Relaxed surfaces of Ni3Rh2Ga4AgBi (P4/nmm)

Miller indices refer to the conventional cell with roughly a = 4.2 Å, c = 17.7 Å. A slab's termination, or an adsorbate's site, needn't be the most stable one. Unless it was free, the lattice is the bulk crystal's, which may come from another functional.

A (001) slab (2 Ag, 2 Bi, 8 Ga, 6 Ni and 4 Rh atoms), relaxed in r2SCAN:
22
Lattice="4.2231 0 0 0 4.2231 0 0 0 29.4453" pbc="T T F"
Bi 3.167 3.167 7.157
Ag 1.056 1.056 7.324
Rh 3.167 1.056 9.227
Rh 1.056 3.167 9.227
Ga 1.056 1.056 10.605
Ga 3.167 3.167 10.625
Ni 3.167 1.056 12.058
Ni 1.056 3.167 12.058
Ga 1.056 1.056 13.367
Ga 3.167 3.167 13.363
Ni 3.167 1.056 14.723
Ni 1.056 3.167 14.723
Ga 1.056 1.056 16.083
Ga 3.167 3.167 16.078
Ni 3.167 1.056 17.387
Ni 1.056 3.167 17.387
Ga 1.056 1.056 18.82
Ga 3.167 3.167 18.841
Rh 3.167 1.056 20.219
Rh 1.056 3.167 20.219
Ag 3.167 3.167 22.121
Bi 1.056 1.056 22.288

A (001) slab (2 Ag, 2 Bi, 8 Ga, 6 Ni and 4 Rh atoms), relaxed in RPBE:
22
Lattice="4.3227 0 0 0 4.3227 0 0 0 29.713" pbc="T T F"
Bi 3.242 3.242 7.161
Ag 1.081 1.081 7.308
Rh 3.242 1.081 9.249
Rh 1.081 3.242 9.249
Ga 1.081 1.081 10.627
Ga 3.242 3.242 10.653
Ni 3.242 1.081 12.132
Ni 1.081 3.242 12.132
Ga 1.081 1.081 13.464
Ga 3.242 3.242 13.461
Ni 3.242 1.081 14.857
Ni 1.081 3.242 14.857
Ga 3.242 3.242 16.249
Ga 1.081 1.081 16.252
Ni 3.242 1.081 17.581
Ni 1.081 3.242 17.581
Ga 1.081 1.081 19.06
Ga 3.242 3.242 19.086
Rh 3.242 1.081 20.464
Rh 1.081 3.242 20.464
Ag 3.242 3.242 22.405
Bi 1.081 1.081 22.552

A (001) slab with H added as an adsorbate (4 Ag, 4 Bi, 16 Ga, 1 H, 12 Ni and 8 Rh atoms), relaxed in RPBE with the first 24 atoms held:
45
Lattice="4.3227 4.3227 0 -4.3227 4.3227 0 0 0 29.713" pbc="T T F"
Bi -1.081 3.242 5.911
Bi 3.242 3.242 5.911
Ag 1.081 1.081 6.058
Ag 1.081 5.403 6.058
Rh -1.081 1.081 7.999
Rh -3.242 3.242 7.999
Rh 1.081 3.242 7.999
Rh -1.081 5.403 7.999
Ga 1.081 1.081 9.377
Ga -1.081 3.242 9.403
Ga 3.242 3.242 9.403
Ga 1.081 5.403 9.377
Ni -1.081 1.081 10.882
Ni -3.242 3.242 10.882
Ni 1.081 3.242 10.882
Ni -1.081 5.403 10.882
Ga 1.081 1.081 12.214
Ga -1.081 3.242 12.211
Ga 3.242 3.242 12.211
Ga 1.081 5.403 12.214
Ni -1.081 1.081 13.607
Ni -3.242 3.242 13.607
Ni 1.081 3.242 13.607
Ni -1.081 5.403 13.607
Ga 1.081 1.081 14.994
Ga -1.079 3.242 14.988
Ga 3.24 3.242 14.988
Ga 1.081 5.403 14.994
Ni -1.081 1.081 16.329
Ni -3.242 3.242 16.32
Ni 1.081 3.242 16.34
Ni -1.081 5.403 16.329
Ga 1.081 1.085 17.8
Ga -1.089 3.242 17.812
Ga 1.081 5.399 17.8
Ga -1.073 7.565 17.812
Rh -1.081 1.081 19.211
Rh -3.242 3.242 19.185
Rh 1.081 3.242 19.186
Rh -1.081 5.403 19.211
H 1.081 3.242 20.878
Ag -0.982 3.242 21.155
Ag 3.144 3.242 21.155
Bi -3.242 5.146 21.359
Bi 1.081 5.661 21.359

A (001) slab with H added as an adsorbate (4 Ag, 4 Bi, 16 Ga, 1 H, 12 Ni and 8 Rh atoms), relaxed in RPBE with the first 24 atoms held:
45
Lattice="4.3227 4.3227 0 -4.3227 4.3227 0 0 0 29.713" pbc="T T F"
Bi -1.081 3.242 5.911
Bi 3.242 3.242 5.911
Ag 1.081 1.081 6.058
Ag 1.081 5.403 6.058
Rh -1.081 1.081 7.999
Rh -3.242 3.242 7.999
Rh 1.081 3.242 7.999
Rh -1.081 5.403 7.999
Ga 1.081 1.081 9.377
Ga -1.081 3.242 9.403
Ga 3.242 3.242 9.403
Ga 1.081 5.403 9.377
Ni -1.081 1.081 10.882
Ni -3.242 3.242 10.882
Ni 1.081 3.242 10.882
Ni -1.081 5.403 10.882
Ga 1.081 1.081 12.214
Ga -1.081 3.242 12.211
Ga 3.242 3.242 12.211
Ga 1.081 5.403 12.214
Ni -1.081 1.081 13.607
Ni -3.242 3.242 13.607
Ni 1.081 3.242 13.607
Ni -1.081 5.403 13.607
Ga 1.083 1.083 14.993
Ga -1.08 3.243 14.989
Ga 3.241 3.241 14.997
Ga 1.08 5.402 14.993
Ni -1.074 1.088 16.322
Ni -3.235 3.248 16.322
Ni 1.075 3.239 16.333
Ni -1.084 5.398 16.333
Ga 1.066 1.066 17.813
Ga -1.089 3.234 17.84
Ga 3.234 3.234 17.843
Ga 1.074 5.397 17.788
Rh 1.077 3.228 19.212
Rh -1.094 5.4 19.212
Rh 3.215 5.387 19.2
Rh 1.064 7.537 19.2
Ag -1.096 3.226 21.103
Bi 1.072 5.395 21.215
Bi 1.265 1.265 21.328
Ag 3.401 3.401 21.304
H 2.652 2.652 22.696

A (001) slab with H added as an adsorbate (4 Ag, 4 Bi, 16 Ga, 1 H, 12 Ni and 8 Rh atoms), relaxed in RPBE with the first 24 atoms held:
45
Lattice="4.3227 4.3227 0 -4.3227 4.3227 0 0 0 29.713" pbc="T T F"
Bi -1.081 3.242 5.911
Bi 3.242 3.242 5.911
Ag 1.081 1.081 6.058
Ag 1.081 5.403 6.058
Rh -1.081 1.081 7.999
Rh -3.242 3.242 7.999
Rh 1.081 3.242 7.999
Rh -1.081 5.403 7.999
Ga 1.081 1.081 9.377
Ga -1.081 3.242 9.403
Ga 3.242 3.242 9.403
Ga 1.081 5.403 9.377
Ni -1.081 1.081 10.882
Ni -3.242 3.242 10.882
Ni 1.081 3.242 10.882
Ni -1.081 5.403 10.882
Ga 1.081 1.081 12.214
Ga -1.081 3.242 12.211
Ga 3.242 3.242 12.211
Ga 1.081 5.403 12.214
Ni -1.081 1.081 13.607
Ni -3.242 3.242 13.607
Ni 1.081 3.242 13.607
Ni -1.081 5.403 13.607
Ga 1.081 1.081 14.993
Ga -1.081 3.242 14.99
Ga 3.242 3.242 14.999
Ga 1.081 5.403 14.993
Ni -1.081 1.089 16.332
Ni -3.234 3.242 16.332
Ni 1.073 3.242 16.332
Ni -1.081 5.395 16.332
Ga 1.081 1.081 17.797
Ga 3.242 3.242 17.845
Ga 1.081 5.403 17.797
Ga -1.081 3.242 17.854
Rh 1.094 3.242 19.218
Rh -1.081 5.416 19.218
Rh 3.242 5.39 19.218
Rh 1.068 7.565 19.218
Ag -1.081 3.242 21.102
Bi 1.081 1.081 21.237
Bi 1.081 5.403 21.237
Ag 3.242 3.242 21.348
H 3.242 3.242 23.03
